Relaxed surfaces of K2SiPF12NC23 (P1)

Miller indices refer to the conventional cell with roughly a = 9.8 Å, b = 7.6 Å, c = 6.4 Å, alpha = 92.0°, beta = 100.9°, gamma = 87.9°. A slab's termination, or an adsorbate's site, needn't be the most stable one. Unless it was free, the lattice is the bulk crystal's, which may come from another functional.

A (010) slab (46 C, 24 F, 4 K, 2 N, 2 P and 2 Si atoms), relaxed in r2SCAN+rVV10 with the first 36 atoms held:
80
Lattice="6.4322 0 0 1.8486 9.5879 0 0 0 28.1927" pbc="T T F"
C 3.329 0.235 12.755
C 0.571 0.765 12.778
C 5.612 1.029 12.798
C 2.878 1.567 12.771
C 1.498 1.83 12.774
C 5.143 2.354 12.814
N 3.784 2.618 12.811
C 1.022 3.147 12.793
C 6.067 3.416 12.81
C 3.332 3.932 12.821
C 1.952 4.202 12.807
C 5.623 4.75 12.813
C 4.245 5.003 12.824
C 1.5 5.542 12.803
C 6.547 5.812 12.795
C 3.789 6.342 12.804
C 2.416 6.612 12.8
C 6.085 7.146 12.776
C 4.709 7.414 12.773
C 1.956 7.947 12.783
C 7.007 8.213 12.775
C 4.254 8.754 12.754
C 2.875 9.017 12.768
C 6.552 9.545 12.773
F 2.482 2.899 15.369
F 3.82 0.89 15.493
F 3.716 7.985 15.547
F 5.364 6.366 15.565
F 3.159 5.808 15.911
F 4.777 2.958 16.179
Si 3.352 2.095 16.587
K 7.034 4.248 16.601
P 4.193 6.845 16.592
K 7.963 9.559 16.566
F 1.928 1.234 16.99
F 5.22 7.885 17.27
F 5.536 6.838 8.02
F 2.364 2.792 8.084
F 4.05 1.062 8.219
F 3.8 8.341 8.171
F 3.386 6.102 8.348
K 0.274 0.916 8.511
F 4.766 3.323 8.473
K 7.308 4.842 8.616
P 4.365 7.148 9.088
Si 3.588 2.34 9.186
F 5.328 8.17 9.876
F 2.43 1.362 10.001
F 4.938 5.942 10.035
F 3.091 3.629 10.2
F 3.177 7.436 10.177
F 4.777 1.865 10.346
F 4.669 5.709 17.645
F 3.017 7.323 17.626
F 2.887 3.295 17.703
F 4.221 1.294 17.819
C 3.087 0.031 20.328
C 0.329 0.561 20.325
C 5.372 0.826 20.34
C 2.635 1.363 20.319
C 1.254 1.626 20.316
C 4.905 2.151 20.338
C 0.778 2.944 20.33
C 5.826 3.213 20.337
C 6.764 8.01 20.347
C 4.01 8.55 20.339
C 2.63 8.813 20.336
C 6.311 9.341 20.34
N 3.543 2.414 20.351
C 3.089 3.732 20.358
C 1.71 4.001 20.352
C 5.383 4.548 20.354
C 4.003 4.8 20.371
C 1.257 5.34 20.358
C 6.303 5.608 20.355
C 3.546 6.139 20.376
C 2.171 6.409 20.366
C 5.844 6.943 20.355
C 4.466 7.211 20.361
C 1.714 7.744 20.351

A (010) slab (46 C, 24 F, 4 K, 2 N, 2 P and 2 Si atoms), relaxed in r2SCAN+rVV10 with the first 36 atoms held:
80
Lattice="6.4322 0 0 1.8486 9.5879 0 0 0 28.2023" pbc="T T F"
F 3.44 6.033 10.938
F 5.058 3.184 11.205
K 6.395 0.197 11.592
Si 3.632 2.321 11.613
K 0.882 4.474 11.628
P 4.474 7.071 11.618
F 2.209 1.46 12.016
F 5.501 8.111 12.297
F 3.295 7.549 12.64
F 3.167 3.525 12.712
F 4.949 5.933 12.66
F 4.504 1.521 12.833
C 3.329 0.235 15.37
C 0.571 0.765 15.394
C 5.612 1.029 15.413
C 2.878 1.567 15.387
C 1.498 1.83 15.39
C 5.143 2.354 15.429
N 3.784 2.618 15.426
C 1.022 3.147 15.409
C 6.067 3.416 15.426
C 3.332 3.932 15.437
C 1.952 4.202 15.422
C 5.623 4.75 15.429
C 4.245 5.003 15.439
C 1.5 5.542 15.418
C 6.547 5.812 15.41
C 3.789 6.342 15.419
C 2.416 6.612 15.415
C 6.085 7.146 15.391
C 4.709 7.414 15.388
C 1.956 7.947 15.399
C 7.007 8.213 15.39
C 4.254 8.754 15.369
C 2.875 9.017 15.383
C 6.552 9.545 15.389
C 4.945 0.159 7.831
C 3.57 0.438 7.822
C 6.789 6.015 7.847
C 4.031 6.546 7.837
C 2.656 6.816 7.842
C 6.329 7.349 7.82
C 4.951 7.617 7.81
C 2.199 8.151 7.833
C 7.249 8.417 7.825
C 4.495 8.957 7.808
C 3.115 9.219 7.829
C 0.814 0.967 7.853
C 5.855 1.232 7.862
C 3.118 1.768 7.855
C 1.738 2.032 7.862
C 5.389 2.557 7.888
N 4.026 2.82 7.874
C 1.262 3.35 7.875
C 6.312 3.62 7.887
C 3.572 4.139 7.88
C 2.194 4.408 7.869
C 5.869 4.955 7.873
C 4.488 5.207 7.868
C 1.742 5.746 7.856
F 2.763 3.125 10.383
F 4.1 1.121 10.501
F 5.643 6.592 10.58
F 3.997 8.21 10.563
F 4.421 1.354 17.949
F 2.513 2.877 17.874
F 5.14 8.471 18.011
F 4.806 3.676 18.067
F 6.407 6.561 18.207
F 4.118 6.493 18.425
Si 3.831 2.586 18.968
P 5.287 7.331 19.145
K 7.092 4.174 19.517
K 0.368 0.284 19.714
F 2.845 1.482 19.773
F 6.493 8.181 19.821
F 3.272 3.831 19.927
F 5.165 2.307 20.008
F 4.203 8.085 20.068
F 5.47 6.186 20.256
